Relaxed structures: amorphous SiO2/HfO2 with an oxide layer of 50% B and 50% Ta

Each slab has the added oxide between SiO2 below and HfO2 above. Learned potentials melted, quenched and relaxed it. DFT then relaxed only its middle, for up to 12 steps.

A slab (B4Hf24O112Si24Ta4), relaxed in r2SCAN:
168
Lattice="10.5 0 0 0 10.5 0 0 0 29" pbc="T T F"
O 3.506 0.895 5.089
O 6.03 0.002 5.217
O 0.724 1.404 5.24
O 8.492 1.073 5.318
O 3.828 8.836 5.529
Si 4.524 10.298 5.753
Si 2.151 1.126 5.972
Si 9.848 1.529 6.097
O 7.426 4.479 6.146
O 1.508 7.546 6.09
Si 7.138 0.727 6.162
O 4.62 3.964 6.202
O 1.972 4.996 6.299
O 9.909 5.659 6.38
O 9.697 3.078 6.504
Si 2.565 8.672 6.573
O 6.497 2.115 6.733
O 1.912 10.171 6.694
Si 6.124 3.7 6.805
Si 0.924 6.165 6.764
O 2.488 2.455 6.868
Si 3.104 3.962 6.869
Si 8.919 4.444 6.852
O 7.571 10.186 7.346
O 4.598 0.019 7.391
O 9.974 0.565 7.41
O 3.237 8.404 8.047
Si 8.942 10.105 8.228
O 6.092 4.233 8.348
O 3.309 4.565 8.334
O 0.801 6.593 8.333
O 8.658 4.427 8.47
O 9.435 8.549 8.463
Si 4.135 9.627 8.676
Si 7.387 5.221 9.21
O 6.435 6.618 9.171
Si 10.026 7.226 9.228
O 5.484 9.104 9.357
O 8.755 0.369 9.657
O 8.797 6.353 9.709
O 3.242 10.489 9.685
Si 3.336 3.965 9.839
O 4.08 2.512 9.9
Si 6.139 7.854 10.128
O 1.874 3.674 10.617
O 0.308 7.771 10.583
Si 3.678 1.168 10.668
O 7.165 4.619 10.732
O 4.16 4.982 10.772
O 7.371 8.496 10.988
Si 9.031 1.053 11.071
O 10.459 1.816 11.177
O 5.012 7.481 11.257
O 7.916 2.157 11.45
O 4.884 0.592 11.612
O 2.467 1.39 11.699
Si 1.319 2.538 11.654
Si 4.033 6.289 11.684
O 2.511 6.765 11.671
Si 7.645 3.675 11.896
Si 0.959 7.094 11.863
O 8.882 10.356 12.185
O 0.186 5.749 12.325
Si 7.892 9.094 12.374
O 8.89 4.285 12.741
O 6.381 3.583 12.972
B 9.641 5.36 13.09
O 0.946 8.169 13.106
O 1.196 2.958 13.247
O 4.526 5.894 13.189
O 8.656 7.947 13.205
O 6.589 9.505 13.305
Ta 4.9 10.277 13.279
O 3.507 9.096 13.636
Ta 5.418 4.589 14.182
O 9.364 6.019 14.296
B 8.782 7.244 14.35
O 1.89 0.607 14.364
Ta 1.698 9.208 14.433
O 4.626 1.095 14.482
Si 1.221 2.085 14.612
O 3.911 3.664 14.644
O 10.193 1.727 15.067
O 6.612 5.787 15.09
O 10.374 9.602 15.137
O 7.771 0.191 15.553
O 8.252 7.714 15.568
O 1.956 2.673 15.938
O 5.908 3.546 16.015
O 2.029 8.357 16.042
Hf 4.266 2.273 16.121
Ta 9.572 0.367 16.184
Si 6.944 6.918 16.17
O 8.254 3.033 16.34
O 5.587 7.726 16.459
B 7.022 0.683 16.602
O 5.748 0.96 16.746
B 7.07 3.507 16.728
O 7.556 6.429 17.63
O 7.899 0.878 17.712
O 3.29 1.485 17.732
O 10.479 1.48 17.715
O 10.227 9.505 17.775
O 3.427 4.053 17.852
Hf 1.786 8.316 18.047
Hf 1.794 2.865 18.059
O 7.034 3.815 18.1
O 0 4.036 18.071
O 3.533 9.479 18.07
Hf 8.891 2.788 18.322
Hf 5.055 8.186 18.321
O 7.019 9.006 18.315
O 0.253 6.99 18.43
Hf 8.815 7.997 18.47
O 3.122 6.957 18.559
Hf 3.718 5.194 19.444
O 5.424 6.531 19.378
Hf 3.656 0.454 19.483
Hf 7.001 5.309 19.509
Hf 7.016 0.183 19.573
Hf 0.041 0.27 19.553
O 5.426 1.327 19.564
Hf 10.429 5.375 19.574
O 1.726 1.524 19.677
O 8.834 1.414 19.864
O 1.796 4.401 19.921
O 8.683 6.585 19.866
O 1.603 9.346 19.872
O 8.798 4.093 19.982
O 8.916 9.327 20.024
O 5.231 9.372 20.043
O 5.332 4.159 20.081
O 0.048 0.043 21.66
O 3.543 0.041 21.665
O 7.047 0.042 21.666
O 0.049 5.292 21.657
O 3.534 5.293 21.657
O 7.039 5.291 21.653
O 7.043 8.016 21.849
O 0.049 2.765 21.859
O 3.546 2.765 21.857
O 7.05 2.766 21.854
O 0.042 8.017 21.852
O 3.542 8.016 21.858
Hf 1.797 3.883 22.145
Hf 5.296 3.882 22.139
Hf 8.8 3.88 22.141
Hf 1.792 9.133 22.145
Hf 5.294 9.133 22.148
Hf 8.794 9.133 22.145
Hf 0.048 1.294 23.248
Hf 3.548 1.296 23.248
Hf 7.049 1.299 23.248
Hf 0.042 6.547 23.242
Hf 3.54 6.544 23.242
Hf 7.041 6.546 23.237
O 1.795 0.002 23.62
O 5.297 0.003 23.621
O 8.802 0.003 23.618
O 1.793 5.253 23.619
O 5.289 5.253 23.608
O 8.793 5.255 23.608
O 1.799 2.445 23.675
O 5.3 2.445 23.668
O 8.798 2.446 23.675
O 1.789 7.696 23.672
O 5.294 7.693 23.67
O 8.79 7.695 23.669

A slab (B4Hf24O112Si24Ta4), relaxed in r2SCAN:
168
Lattice="10.5 0 0 0 10.5 0 0 0 29" pbc="T T F"
O 4.682 3.587 5.149
O 3.889 1.062 5.233
O 5.248 6.187 5.226
O 7.399 4.626 5.261
O 4.439 8.883 5.323
O 2.062 2.992 5.585
Si 5.783 4.693 5.644
O 0.279 1.008 5.665
O 9.86 3.636 5.837
Si 3.622 2.554 5.872
O 8.658 9.953 5.922
O 9.553 6.292 5.995
Si 5.192 7.603 6.021
Si 4.602 10.347 6.03
O 6.201 0.14 6.198
Si 0.587 2.57 6.157
Si 8.778 4.847 6.161
O 6.732 8.081 6.298
O 0.325 8.695 6.432
Si 10.162 10.208 6.463
Si 7.301 9.563 6.7
Si 10.303 7.266 7.086
O 5.727 4.439 7.236
O 4.367 7.405 7.391
O 3.867 2.398 7.491
O 4.069 10.345 7.575
O 8.222 4.952 7.708
O 1.017 6.368 7.702
O 0.714 2.523 7.773
O 10.142 0.188 8.017
O 9.318 7.638 8.33
O 7.586 9.566 8.303
Si 6.739 4.906 8.394
Si 4.22 1.172 8.517
Si 10.347 1.604 8.784
Si 4.479 6.776 8.864
O 5.931 6.11 9.019
O 8.931 2.301 9.137
O 5.659 1.371 9.218
O 3.163 5.884 9.166
Si 1.577 6.292 9.258
Si 8.488 8.642 9.285
O 6.857 3.863 9.6
O 3.168 0.996 9.723
O 1.542 7.805 9.869
O 4.747 7.96 9.985
O 0.648 1.433 10.145
O 7.49 7.739 10.186
Si 8.059 3.057 10.279
O 0.738 5.29 10.265
O 9.385 9.527 10.304
Si 6.068 0.989 10.753
Si 6.102 8.35 10.79
O 6.414 9.93 10.77
O 8.964 4.139 11.084
O 7.32 1.918 11.192
Si 3.305 0.571 11.287
Si 1.952 8.269 11.378
O 3.019 9.483 11.423
Si 10.457 4.606 11.542
O 4.775 1.09 11.741
Si 0.728 1.666 11.735
Si 9.754 9.618 11.884
O 2.65 6.928 11.992
O 0.61 3.227 12.077
O 0.578 8.708 12.132
O 2.209 1.277 12.224
O 10.106 0.651 12.338
O 6.058 7.926 12.359
O 8.49 9.089 12.72
O 10.459 5.551 12.883
B 2.931 6.705 13.308
Si 7.374 8.064 13.3
O 8.029 6.613 13.512
O 3.672 5.631 13.712
O 2.432 7.609 14.195
Ta 9.588 6.029 14.54
O 6.176 4.234 14.671
O 6.924 8.688 14.746
O 8.479 4.682 15.213
Ta 4.524 5.094 15.333
O 9.324 7.807 15.309
O 9.342 10.382 15.324
B 7.121 4.912 15.354
O 1.134 9.701 15.571
B 0.172 0.146 15.71
Hf 2.611 8.432 15.915
O 4.322 9.495 15.859
O 3.648 3.743 15.951
O 0.255 5.952 16.061
Ta 8.212 9.108 16.066
O 6.618 5.853 16.244
O 3.71 6.585 16.349
O 0.342 1.298 16.384
O 6.52 10.318 16.736
B 5.179 9.938 16.777
O 8.189 7.958 17.687
O 1.89 7.739 17.799
Hf 0.168 6.239 18.045
O 8.849 10.358 18.006
O 8.739 2.397 18.07
O 4.665 10.121 18.084
O 5.17 2.08 18.212
O 1.973 2.359 18.225
O 5.2 5.01 18.192
O 1.835 5.158 18.201
O 8.808 5.316 18.193
O 5.292 7.568 18.189
Hf 0.063 1.229 18.324
Hf 6.927 6.325 18.302
O 1.907 10.426 18.255
Hf 7.146 1.211 18.363
Hf 3.571 6.372 18.401
Ta 3.449 1.227 18.709
O 10.41 7.849 19.378
Hf 8.793 3.828 19.612
Hf 1.677 8.972 19.589
Hf 8.71 8.978 19.559
Hf 5.293 3.698 19.686
Hf 1.763 3.81 19.698
Hf 5.258 8.886 19.695
O 0.026 2.662 19.805
O 7.042 2.62 19.857
O 7.061 7.821 19.934
O 3.429 7.873 19.866
O 6.954 10.392 19.917
O 3.541 2.553 20.102
O 0.061 5.149 20.059
O 3.526 5.101 20.124
O 6.982 5.118 20.058
O 10.487 10.344 20.053
O 3.537 10.444 20.174
O 1.756 3.993 21.762
O 5.254 3.992 21.762
O 8.749 3.994 21.765
O 1.765 9.243 21.758
O 5.266 9.242 21.763
O 8.761 9.245 21.759
O 1.758 1.272 21.952
O 5.259 1.271 21.959
O 8.758 1.275 21.956
O 1.759 6.521 21.956
O 5.261 6.522 21.958
O 8.76 6.522 21.957
Hf 0.008 0.159 22.238
Hf 3.508 0.158 22.242
Hf 7.009 0.158 22.245
Hf 0.008 5.408 22.245
Hf 3.509 5.408 22.243
Hf 7.008 5.407 22.246
Hf 1.755 2.744 23.345
Hf 5.255 2.746 23.347
Hf 8.755 2.744 23.349
Hf 1.762 7.996 23.344
Hf 5.263 7.995 23.349
Hf 8.762 7.995 23.346
O 0.001 4.04 23.719
O 3.504 4.043 23.72
O 6.999 4.04 23.723
O 0.011 9.291 23.711
O 3.513 9.294 23.719
O 7.014 9.291 23.721
O 0.007 1.597 23.769
O 3.503 1.6 23.768
O 7.007 1.597 23.773
O 0.012 6.849 23.772
O 7.013 6.848 23.773
O 3.511 6.852 23.768

A slab (B4Hf24O112Si24Ta4), relaxed in r2SCAN:
168
Lattice="10.5 0 0 0 10.5 0 0 0 29" pbc="T T F"
O 6.951 3.549 5.121
O 6.337 0.711 5.19
O 8.089 6.135 5.446
O 4.456 2.57 5.491
O 9.718 8.455 5.503
Si 6.037 2.273 5.632
O 7.079 8.586 5.673
O 1.895 8.942 5.655
O 0.237 0.528 5.798
Si 8.378 7.651 6.038
O 2.039 2.406 6.128
Si 7.242 4.876 6.093
Si 0.393 9.435 6.096
Si 6.135 9.835 6.112
O 3.613 6.975 6.182
O 4.548 9.423 6.162
O 5.799 5.492 6.487
Si 3.227 8.515 6.51
O 9.952 2.892 6.619
Si 0.662 1.818 6.704
Si 3.451 2.865 6.747
O 3.433 4.455 7.029
Si 4.321 5.8 7.053
O 6.229 2.314 7.23
O 8.01 4.345 7.437
O 8.595 7.397 7.626
O 6.647 10.227 7.609
O 0.296 9.447 7.71
Si 8.977 3.139 7.901
O 2.76 8.645 8.084
Si 6.831 1.205 8.23
O 3.767 2.085 8.164
O 0.946 1.65 8.314
O 8.358 1.677 8.332
O 4.397 6.359 8.549
Si 1.286 8.733 8.771
O 0.512 7.299 8.948
Si 7.74 6.941 9.027
O 9.908 3.458 9.244
O 6.725 5.647 9.211
O 6.302 1.134 9.745
Si 0.575 2.382 9.683
Si 3.582 2.734 9.709
Si 5.171 5.607 9.739
O 6.866 8.167 9.674
O 4.536 4.097 9.934
O 2.018 3.074 10.082
O 8.846 6.592 10.133
O 1.636 9.636 10.069
Si 10.234 7.333 10.395
O 0.069 1.193 10.695
O 4.016 1.542 10.735
Si 5.354 0.644 10.957
O 5.058 6.691 10.961
Si 5.917 8.103 11.009
O 9.968 8.884 10.951
O 5.124 9.527 11
Si 0.511 10.172 11.113
O 0.571 6.407 11.402
O 5.991 1.008 12.408
O 6.729 7.923 12.425
O 9.772 4.266 12.521
O 1.068 10.326 12.61
Si 10.455 5.737 12.732
O 7.842 2.441 12.969
B 6.587 1.959 13.247
O 9.228 6.694 13.238
Si 8.624 3.739 13.568
O 1.226 5.669 13.748
O 7.481 4.874 13.81
Ta 7.389 6.846 13.845
Si 1.784 9.789 13.95
O 3.406 10.054 13.88
O 1.401 8.234 14.064
O 3.202 2.256 14.241
O 5.865 2.276 14.345
Ta 4.526 0.799 14.81
O 5.785 6.291 14.849
Si 1.431 6.85 14.893
O 9.386 3.549 14.986
B 3.023 3.164 15.19
O 1.252 0.025 15.299
O 7.876 7.909 15.277
O 6.129 10.339 15.334
O 9.396 0.01 15.73
O 1.887 3.784 15.668
O 0.163 6.483 15.832
O 2.749 6.839 15.817
B 0.164 0.206 16.141
O 4.087 3.438 16.101
Hf 5.633 4.854 16.121
Hf 10.484 4.535 16.252
Hf 7.708 9.628 16.299
O 3.722 0.701 16.439
O 7.126 3.538 16.708
O 0.54 0.546 17.439
O 4.176 5.376 17.561
O 0.53 3.208 17.662
O 6.582 5.812 17.704
O 4.018 8.802 17.657
Hf 2.655 3.747 17.755
Hf 2.841 7.125 17.809
O 6.739 8.529 17.826
O 9.18 8.46 17.764
O 7.806 0.667 17.896
O 1.557 5.449 17.924
O 9.261 5.431 17.861
O 1.469 8.637 17.869
Hf 2.638 10.338 17.936
O 5.556 1.865 18.314
Ta 7.297 2.629 18.278
Ta 8.065 7.008 18.347
O 2.599 1.859 18.589
O 8.99 2.674 19.146
B 8.007 0.099 19.163
Hf 0.286 1.796 19.191
Hf 0.053 8.786 19.347
Hf 5.307 8.794 19.274
Hf 0.175 5.366 19.427
Hf 5.296 5.408 19.366
O 3.897 3.863 19.523
O 4.159 7.084 19.509
O 4.019 10.396 19.576
O 9.268 10.472 19.638
Hf 4.317 1.886 19.768
O 6.653 3.751 19.755
O 1.335 7.034 19.847
O 9.301 7.024 19.821
O 1.331 10.454 19.824
O 6.72 7.038 19.876
O 6.864 10.328 19.882
O 1.18 3.607 19.957
O 0.207 1.797 21.518
O 5.456 1.798 21.525
O 0.207 5.298 21.52
O 5.457 5.297 21.526
O 0.208 8.796 21.521
O 5.458 8.796 21.525
O 2.735 1.792 21.721
O 7.983 1.792 21.721
O 2.735 5.293 21.719
O 7.984 5.293 21.72
O 2.736 8.793 21.717
O 7.985 8.791 21.721
Hf 1.623 0.042 22.004
Hf 6.872 0.041 22.01
Hf 1.622 3.542 22.003
Hf 6.871 3.543 22.009
Hf 1.622 7.042 22.003
Hf 6.871 7.042 22.009
Hf 4.208 1.791 23.11
Hf 9.46 1.792 23.104
Hf 4.207 5.292 23.109
Hf 9.459 5.292 23.105
Hf 4.207 8.791 23.108
Hf 9.46 8.79 23.107
O 0.254 0.046 23.477
O 3.063 0.042 23.532
O 5.503 0.044 23.482
O 8.315 0.042 23.533
O 0.254 3.543 23.476
O 3.062 3.543 23.531
O 5.503 3.544 23.483
O 8.315 3.543 23.531
O 0.255 7.045 23.478
O 3.062 7.042 23.53
O 5.503 7.045 23.483
O 8.314 7.041 23.534

A slab (B4Hf24O112Si24Ta4), relaxed in r2SCAN:
168
Lattice="10.5 0 0 0 10.5 0 0 0 29" pbc="T T F"
O 7.549 8.555 5.156
O 9.002 6.321 5.337
O 10.416 8.448 5.293
O 5.518 10.246 5.5
O 6.22 2.295 5.688
Si 8.935 7.883 5.697
O 3.552 1.296 5.798
O 8.865 1.651 5.881
O 2.024 6.709 5.95
O 2.268 9.375 5.909
O 0.997 1.225 6.026
O 8.237 4.099 6.147
O 0.493 4.634 6.096
Si 5.123 1.172 6.178
Si 1.264 8.144 6.197
Si 6.49 9.203 6.235
Si 2.34 0.419 6.432
Si 7.66 2.62 6.4
Si 9.44 5.14 6.366
Si 1.809 5.321 6.816
Si 10.136 1.412 6.851
O 3.163 4.462 7.118
O 5.609 8.139 7.09
O 8.773 8.165 7.306
O 7.305 10.165 7.283
O 9.89 0.076 7.729
O 0.75 8.021 7.746
O 5.156 1.197 7.816
O 9.471 5.821 7.843
O 10.246 2.674 7.879
O 2.434 0.303 8.041
O 7.465 2.416 8.004
Si 8.641 9.618 8.008
O 1.423 5.681 8.369
O 5.323 3.706 8.516
Si 4.047 4.688 8.51
O 4.529 6.225 8.522
Si 0.167 6.698 8.542
Si 5.025 7.752 8.566
Si 6.013 2.256 8.713
O 3.753 8.69 8.983
Si 2.701 9.875 9.327
Si 10.045 3.075 9.536
O 8.985 9.32 9.587
O 6.037 8.024 9.752
O 3.36 4.309 9.903
O 9.087 4.375 9.913
O 0.004 7.183 10.031
O 1.27 9.471 10.018
O 6.227 1.565 10.136
O 1.012 3.349 10.146
O 3.449 0.37 10.334
Si 10.345 8.772 10.352
O 9.459 1.869 10.483
O 8.029 6.908 10.62
Si 2.318 3.769 10.996
Si 8.497 5.406 11.06
Si 6.917 8.028 11.091
O 7.001 9.681 11.39
Si 6.461 0.733 11.514
Si 3.47 0.942 11.824
O 2.916 2.47 11.811
O 7.224 4.729 11.824
O 10 8.718 11.924
Si 9.191 1.754 12.102
O 2.059 4.971 12.051
O 9.648 5.586 12.197
O 5.034 0.832 12.292
O 7.591 1.571 12.315
O 6.449 7.466 12.544
O 9.852 0.411 12.696
O 2.577 10.457 12.744
B 9.541 9.6 12.841
O 9.891 2.985 12.925
O 4.445 5.28 13.134
O 2.679 7.842 13.507
Hf 6.465 4.926 13.628
Ta 2.778 5.925 13.584
Ta 9.696 4.663 13.852
O 8.817 9.101 13.919
Si 2.482 9.433 14
O 7.816 3.594 14.357
O 0.978 5.331 14.354
O 8.245 6.109 14.382
Hf 7.031 8.107 14.389
O 1.066 9.588 14.739
O 5.947 9.679 14.67
B 4.881 10.489 14.913
O 5.089 1.348 15.036
O 5.809 6.468 15.02
O 3.644 9.902 15.021
O 5.16 3.719 15.198
B 4.481 2.498 15.454
O 3.219 5.816 15.535
O 9.137 0.876 15.674
O 9.607 4.444 15.821
Hf 9.924 9.474 15.794
O 10.405 7.366 16.023
O 3.302 2.494 16.126
Hf 8.506 2.619 16.189
O 7.775 8.12 16.346
Ta 5.202 5.306 16.462
Hf 8.728 6.225 16.581
Hf 1.442 6.033 16.694
O 6.999 4.989 16.871
O 1.675 4.041 17.197
O 6.878 2.052 17.287
B 2.894 3.245 17.27
O 4.126 4.127 17.654
O 10.337 9.807 17.682
O 5.594 9.896 17.736
O 5.09 6.755 17.781
O 9.608 2.733 17.864
O 10.236 5.739 17.891
O 2.421 6.788 18.202
Hf 6.426 8.121 18.348
Ta 6.453 0.795 18.542
O 2.642 2.418 18.494
O 8.08 6.966 18.682
Hf 0.632 3.208 18.923
O 7.884 10.242 19.153
Hf 9.909 10.179 19.506
Hf 3.88 6.37 19.602
Hf 4.056 3.327 19.695
Hf 9.755 6.527 19.655
O 5.418 1.597 19.883
O 0.324 1.372 19.976
O 2.731 4.746 19.979
O 5.297 4.895 20.003
O 5.416 8.027 19.999
O 0.057 8.312 20.047
O 0.027 4.73 20.131
O 4.12 3.069 21.734
O 9.372 3.073 21.724
O 4.121 6.566 21.734
O 9.373 6.565 21.724
O 4.125 10.066 21.732
O 9.376 10.065 21.724
O 1.4 3.061 21.926
O 6.647 3.065 21.929
O 1.4 6.561 21.928
O 6.649 6.564 21.93
O 1.403 10.062 21.923
O 6.65 10.064 21.925
Hf 0.29 1.31 22.208
Hf 5.537 1.313 22.218
Hf 0.287 4.811 22.211
Hf 5.535 4.815 22.219
Hf 0.29 8.31 22.209
Hf 5.538 8.315 22.218
Hf 2.871 3.06 23.318
Hf 8.125 3.064 23.312
Hf 2.872 6.56 23.318
Hf 8.126 6.562 23.313
Hf 2.872 10.06 23.316
Hf 8.126 10.062 23.31
O 1.726 1.309 23.739
O 4.168 1.314 23.689
O 6.981 1.313 23.739
O 9.42 1.316 23.678
O 1.725 4.809 23.741
O 4.166 4.815 23.692
O 6.978 4.814 23.742
O 9.418 4.816 23.685
O 1.726 8.312 23.74
O 4.168 8.313 23.689
O 6.98 8.315 23.74
O 9.42 8.313 23.68

A slab (B4Hf24O112Si24Ta4), relaxed in r2SCAN:
168
Lattice="10.5 0 0 0 10.5 0 0 0 29" pbc="T T F"
O 6.747 2.186 5.25
O 5.884 4.93 5.164
O 7.482 9.965 5.316
O 4.007 6.961 5.448
O 6.456 7.503 5.462
O 4.28 2.982 5.613
O 2.395 1.121 5.732
O 2.08 8.963 5.656
Si 5.82 3.424 5.819
O 1.711 3.65 5.816
O 1.597 6.34 5.785
Si 5.43 6.338 5.891
Si 7.099 0.85 6.116
Si 2.645 7.499 6.138
Si 7.484 8.54 6.128
O 9.919 5.189 6.235
O 8.898 7.745 6.174
Si 2.865 2.581 6.253
Si 1.023 4.974 6.427
Si 1.762 10.338 6.487
O 0.201 0.15 6.816
O 5.765 0.5 7.016
O 8.332 1.097 7.136
Si 9.241 6.435 7.065
O 6.34 3.605 7.36
O 5.428 6.012 7.506
O 2.886 7.628 7.742
O 7.07 8.876 7.676
O 7.943 5.783 7.756
Si 9.657 0.679 7.946
O 3.097 2.569 7.852
O 2.472 10.2 7.93
O 1.308 4.886 8.029
Si 6.574 5.019 8.143
O 10.321 6.966 8.186
Si 6.027 9.979 8.266
O 10.076 2.051 8.741
Si 3.154 8.936 8.664
O 4.735 9.194 8.794
O 9.512 9.961 8.982
Si 0.419 5.744 9.053
O 9.816 4.615 9.419
O 6.694 0.237 9.474
Si 2.952 2.572 9.471
O 6.424 4.79 9.714
Si 10.41 3.176 9.895
O 1.546 3.232 9.982
O 4.282 3.298 10.028
O 2.907 1.122 10.241
O 2.805 8.547 10.252
O 1.026 6.425 10.362
Si 5.743 3.647 10.643
Si 9.69 9.896 10.589
O 6.792 2.426 10.76
Si 7.047 0.839 10.911
O 9.601 8.327 11.021
O 0.651 10.467 10.953
O 8.595 0.422 11.197
O 9.836 3.211 11.444
Si 1.965 0.696 11.498
Si 0.094 7.133 11.519
O 6.14 0.204 12.056
O 5.556 4.258 12.104
O 9.749 5.896 12.121
Ta 3.013 8.371 12.175
O 4.869 8.388 12.411
O 1.564 1.865 12.476
O 1.184 7.769 12.503
O 2.805 10.163 12.455
Si 10.029 4.361 12.605
O 1.046 4.259 13.192
O 4.058 5.81 13.447
O 3.494 3.255 13.47
Si 4.702 4.319 13.455
Ta 6.186 9.383 13.514
Si 1.921 2.949 13.611
O 8.102 9.569 13.565
O 9.053 4.236 13.901
O 2.941 7.662 14.248
O 9.965 0.381 14.393
B 3.763 6.599 14.536
B 8.759 10.338 14.495
O 6.233 7.923 14.639
O 5.694 3.967 14.678
O 5.763 0.198 14.807
O 1.527 2.369 15.056
O 0.136 6.448 15.443
O 2.042 9.848 15.369
B 6.785 0.848 15.466
Ta 9.267 5.2 15.544
B 5.598 2.997 15.648
O 7.996 0.154 15.685
O 6.724 2.155 15.756
O 4.225 6.318 15.767
Hf 0.799 0.733 15.888
O 7.698 6.041 15.948
Hf 1.367 8.087 15.859
O 4.542 2.834 16.441
Hf 5.956 7.099 16.447
O 10.249 9.134 16.48
O 9.76 3.885 16.745
O 4.697 8.767 16.902
O 10.107 1.082 17.596
O 2.193 0.86 17.734
O 2.099 8.181 17.734
O 7.379 8.328 17.655
O 7.37 4.078 17.825
Hf 8.807 9.792 17.806
O 2.305 4.146 17.931
O 7.627 1.01 18.067
Hf 3.486 2.575 18.111
Hf 8.801 2.732 18.149
Ta 3.667 9.51 18.22
O 5.619 6.291 18.37
O 4.648 0.663 18.462
O 0 6.22 18.902
O 5.078 3.008 19.307
Hf 6.366 4.62 19.341
O 10.207 9.526 19.263
Hf 0.939 0.947 19.401
O 10.339 2.883 19.434
Hf 1.119 4.607 19.391
Hf 6.289 1.158 19.53
Hf 1.012 7.806 19.48
Hf 6.511 7.878 19.475
O 4.655 8.689 19.519
O 2.336 2.456 19.928
O 2.253 9.751 19.875
O 7.37 9.755 19.903
O 7.59 2.733 19.972
O 2.28 6.237 20.015
O 7.535 6.21 20.03
O 1.107 0.957 21.593
O 6.359 0.954 21.595
O 1.103 4.444 21.603
O 6.354 4.444 21.597
O 1.106 7.943 21.593
O 6.357 7.944 21.591
O 3.632 0.947 21.784
O 8.882 0.951 21.791
O 3.628 4.443 21.797
O 8.879 4.447 21.8
O 3.628 7.941 21.781
O 8.879 7.949 21.788
Hf 2.512 2.694 22.083
Hf 7.764 2.698 22.085
Hf 2.511 6.191 22.082
Hf 7.764 6.197 22.08
Hf 2.516 9.695 22.07
Hf 7.766 9.699 22.078
Hf 5.098 0.944 23.174
Hf 10.351 0.948 23.178
Hf 5.099 4.442 23.18
Hf 10.348 4.446 23.186
Hf 5.097 7.941 23.17
Hf 10.348 7.947 23.175
O 6.387 6.196 23.547
O 1.139 9.699 23.537
O 6.387 9.695 23.542
O 1.14 2.694 23.557
O 3.948 2.69 23.609
O 6.388 2.696 23.554
O 9.2 2.697 23.614
O 1.138 6.199 23.554
O 3.949 6.197 23.606
O 9.198 6.202 23.608
O 3.949 9.692 23.595
O 9.201 9.698 23.606
